Relaxed structures from a DFT study of one Ne atom on free-standing graphene with a 21.8° tilt boundary of pentagons and heptagons

They can include metastable forms, forms that only their symmetry keeps from distorting, and reference structures, such as a clean host or a free molecule. Many lattices were held, and may come from another functional. Learned potentials proposed many of the starting structures, and made any amorphous part.

A sheet (96 C and 1 Ne atoms), relaxed in r2SCAN+rVV10:
97
Lattice="13.0581 0 0 0 19.3566 0 0 0 14" pbc="T T F"
C 1.504 -0.001 5.578
C 2.892 0 5.585
C 8.033 0 5.579
C 9.421 -0.001 5.578
C 5.099 0.718 5.586
C 11.627 0.718 5.575
C 3.744 1.105 5.587
C 10.273 1.105 5.578
C 0.95 1.385 5.577
C 7.479 1.385 5.58
C 6.085 1.711 5.582
C 12.614 1.711 5.576
C 3.258 2.376 5.582
C 9.787 2.376 5.578
C 1.843 2.519 5.578
C 8.372 2.519 5.579
C 5.61 3.084 5.579
C 12.14 3.084 5.575
C 4.216 3.412 5.579
C 10.745 3.412 5.575
C 1.384 3.868 5.574
C 7.913 3.868 5.576
C 0 4.161 5.573
C 6.529 4.161 5.575
C 3.743 4.738 5.573
C 10.272 4.738 5.572
C 2.32 4.939 5.571
C 8.849 4.939 5.572
C 6.064 5.516 5.57
C 12.593 5.516 5.569
C 4.68 5.81 5.569
C 11.209 5.81 5.568
C 1.847 6.265 5.566
C 8.376 6.265 5.566
C 0.453 6.593 5.565
C 6.982 6.593 5.566
C 4.22 7.159 5.563
C 10.749 7.159 5.563
C 2.805 7.301 5.561
C 9.334 7.301 5.561
C 6.508 7.966 5.561
C 13.037 7.966 5.56
C 5.114 8.293 5.56
C 11.643 8.293 5.56
C 2.319 8.573 5.555
C 8.849 8.573 5.555
C 0.965 8.96 5.555
C 7.494 8.96 5.556
C 3.172 9.678 5.553
C 4.559 9.678 5.557
C 9.701 9.678 5.553
C 11.089 9.678 5.556
C 0.965 10.396 5.554
C 7.494 10.396 5.554
C 2.319 10.783 5.553
C 8.848 10.783 5.553
C 5.114 11.063 5.558
C 11.643 11.063 5.558
C 6.508 11.389 5.558
C 13.037 11.389 5.557
C 2.805 12.054 5.557
C 9.334 12.054 5.557
C 4.22 12.197 5.559
C 10.749 12.197 5.559
C 0.453 12.763 5.56
C 6.982 12.763 5.561
C 1.847 13.091 5.561
C 8.376 13.091 5.562
C 4.68 13.546 5.564
C 11.209 13.546 5.562
C 6.064 13.839 5.565
C 12.593 13.839 5.562
C 2.32 14.416 5.565
C 8.849 14.416 5.566
C 3.743 14.618 5.567
C 10.272 14.618 5.565
C -0.001 15.195 5.566
C 6.529 15.195 5.57
C 1.384 15.488 5.567
C 7.913 15.488 5.57
C 4.216 15.943 5.572
C 10.745 15.943 5.568
C 5.61 16.271 5.574
C 12.14 16.272 5.567
C 1.843 16.837 5.572
C 8.372 16.837 5.573
C 3.258 16.98 5.576
C 9.787 16.98 5.572
C 6.085 17.645 5.579
C 12.614 17.645 5.569
C 0.95 17.971 5.572
C 7.479 17.971 5.577
C 3.744 18.251 5.583
C 10.273 18.251 5.574
C 5.099 18.638 5.584
C 11.627 18.638 5.572
Ne 13.016 19.212 8.447

A sheet (96 C and 1 Ne atoms), relaxed in r2SCAN+rVV10:
97
Lattice="13.0581 0 0 0 19.3566 0 0 0 14" pbc="T T F"
Ne 13.037 19.26 5.565
C 1.503 0 8.43
C 2.891 0 8.434
C 8.032 0 8.426
C 9.42 0 8.434
C 5.098 0.718 8.428
C 11.627 0.718 8.433
C 3.743 1.105 8.431
C 10.272 1.105 8.433
C 0.949 1.385 8.424
C 7.478 1.385 8.419
C 6.084 1.712 8.419
C 12.613 1.711 8.423
C 3.257 2.377 8.42
C 9.786 2.377 8.42
C 1.842 2.519 8.417
C 8.371 2.519 8.415
C 5.609 3.085 8.411
C 12.139 3.085 8.413
C 4.215 3.413 8.41
C 10.744 3.413 8.41
C 1.383 3.868 8.406
C 7.912 3.868 8.405
C 6.528 4.162 8.402
C 13.057 4.162 8.404
C 3.742 4.739 8.399
C 10.271 4.739 8.399
C 2.319 4.94 8.397
C 8.848 4.94 8.396
C 6.063 5.517 8.392
C 12.592 5.517 8.393
C 4.679 5.81 8.39
C 11.208 5.81 8.391
C 1.846 6.266 8.386
C 8.376 6.266 8.385
C 0.452 6.593 8.384
C 6.981 6.594 8.384
C 4.219 7.159 8.381
C 10.748 7.159 8.381
C 2.804 7.302 8.377
C 9.333 7.302 8.377
C 6.507 7.967 8.376
C 13.036 7.967 8.376
C 5.113 8.293 8.376
C 11.642 8.293 8.376
C 2.318 8.573 8.366
C 8.848 8.573 8.366
C 0.964 8.96 8.368
C 7.493 8.96 8.367
C 3.171 9.678 8.364
C 4.559 9.678 8.371
C 9.7 9.678 8.364
C 11.088 9.678 8.371
C 0.964 10.397 8.368
C 7.493 10.397 8.368
C 2.318 10.784 8.366
C 8.848 10.784 8.366
C 5.113 11.064 8.376
C 11.642 11.064 8.377
C 6.507 11.39 8.376
C 13.036 11.39 8.377
C 2.804 12.055 8.377
C 9.333 12.055 8.377
C 4.219 12.198 8.381
C 10.748 12.198 8.381
C 0.452 12.763 8.385
C 6.981 12.763 8.384
C 1.846 13.091 8.387
C 8.376 13.091 8.386
C 4.679 13.547 8.391
C 11.208 13.547 8.392
C 6.063 13.84 8.393
C 12.592 13.84 8.395
C 2.319 14.417 8.399
C 8.848 14.417 8.398
C 3.742 14.618 8.4
C 10.271 14.618 8.4
C 6.528 15.195 8.403
C 13.057 15.195 8.406
C 1.383 15.489 8.409
C 7.912 15.488 8.406
C 4.215 15.944 8.411
C 10.744 15.944 8.413
C 5.609 16.272 8.412
C 12.139 16.272 8.416
C 1.842 16.838 8.419
C 8.371 16.837 8.416
C 3.257 16.98 8.422
C 9.786 16.98 8.422
C 6.084 17.645 8.42
C 12.613 17.645 8.427
C 0.949 17.972 8.426
C 7.478 17.971 8.42
C 3.743 18.251 8.432
C 10.272 18.251 8.435
C 5.098 18.638 8.428
C 11.627 18.638 8.435
